Relaxed structures: CuF3

In CuF3, one F atom in 24 was replaced by O or S. All runs used one cell of 32 atoms, in which the atoms and the lattice relaxed.

CuF3 (R-3c), relaxed in r2SCAN (VASP):
{"group": "R-3c", "cell": {"a": 5.018, "c": 12.969}, "sites": [["Cu", "6b", 0, 0, 0], ["F", "18e", 0, 0.4017, 0.75]]}

CuF3 (R-3c), relaxed in PBEsol (VASP):
{"group": "R-3c", "cell": {"a": 5.042, "c": 12.971}, "sites": [["Cu", "6b", 0, 0, 0], ["F", "18e", 0, 0.4025, 0.75]]}

CuF3 (R-3c), relaxed in LDA+U (SIESTA) (doubtful: it relaxed to a cell whose proportions differ from the given one's by over 8%):
{"group": "R-3c", "cell": {"a": 4.635, "c": 13.081}, "sites": [["Cu", "6b", 0, 0, 0], ["F", "18e", 0, 0.3436, 0.75]]}

S substituting for F in CuF3 (R-3c), 1 in 24, spin-polarized, relaxed in PBEsol (VASP):
32
Lattice="-5.033 2.9477 -4.3696 5.033 2.9477 -4.3696 0 -5.835 -4.329" pbc="T T T"
F 1.019 1.826 -9.809
F 0.999 -1.66 -9.737
F -1.956 -0.036 -9.668
Cu 2.506 1.485 -8.715
F 1.481 0.241 -7.718
F -3.486 -3.193 -7.636
S -1.122 -1.429 -7.616
F 4.582 -1.429 -7.616
F -3.486 0.336 -7.597
F -0.996 1.22 -7.588
F 2.038 2.924 -7.607
F -1.013 4.758 -7.63
F 1.481 -3.098 -7.515
Cu 2.505 4.397 -6.554
Cu 2.506 -4.342 -6.518
Cu 5.03 0.034 -6.532
Cu 0.067 0.086 -6.508
F -1.956 -2.821 -5.565
F 0.999 -1.197 -5.496
F -1.494 -0.275 -5.478
F 3.521 -0.305 -5.467
F -4.534 1.489 -5.452
F 0.76 1.489 -5.452
F 1.019 -4.684 -5.424
F -1.494 3.253 -5.425
F 3.521 3.283 -5.437
Cu 0.067 2.892 -4.396
Cu 5.03 2.944 -4.372
Cu 2.505 -1.419 -4.349
F -1.013 -1.78 -3.274
F 2.038 0.054 -3.296
F -0.996 1.757 -3.316
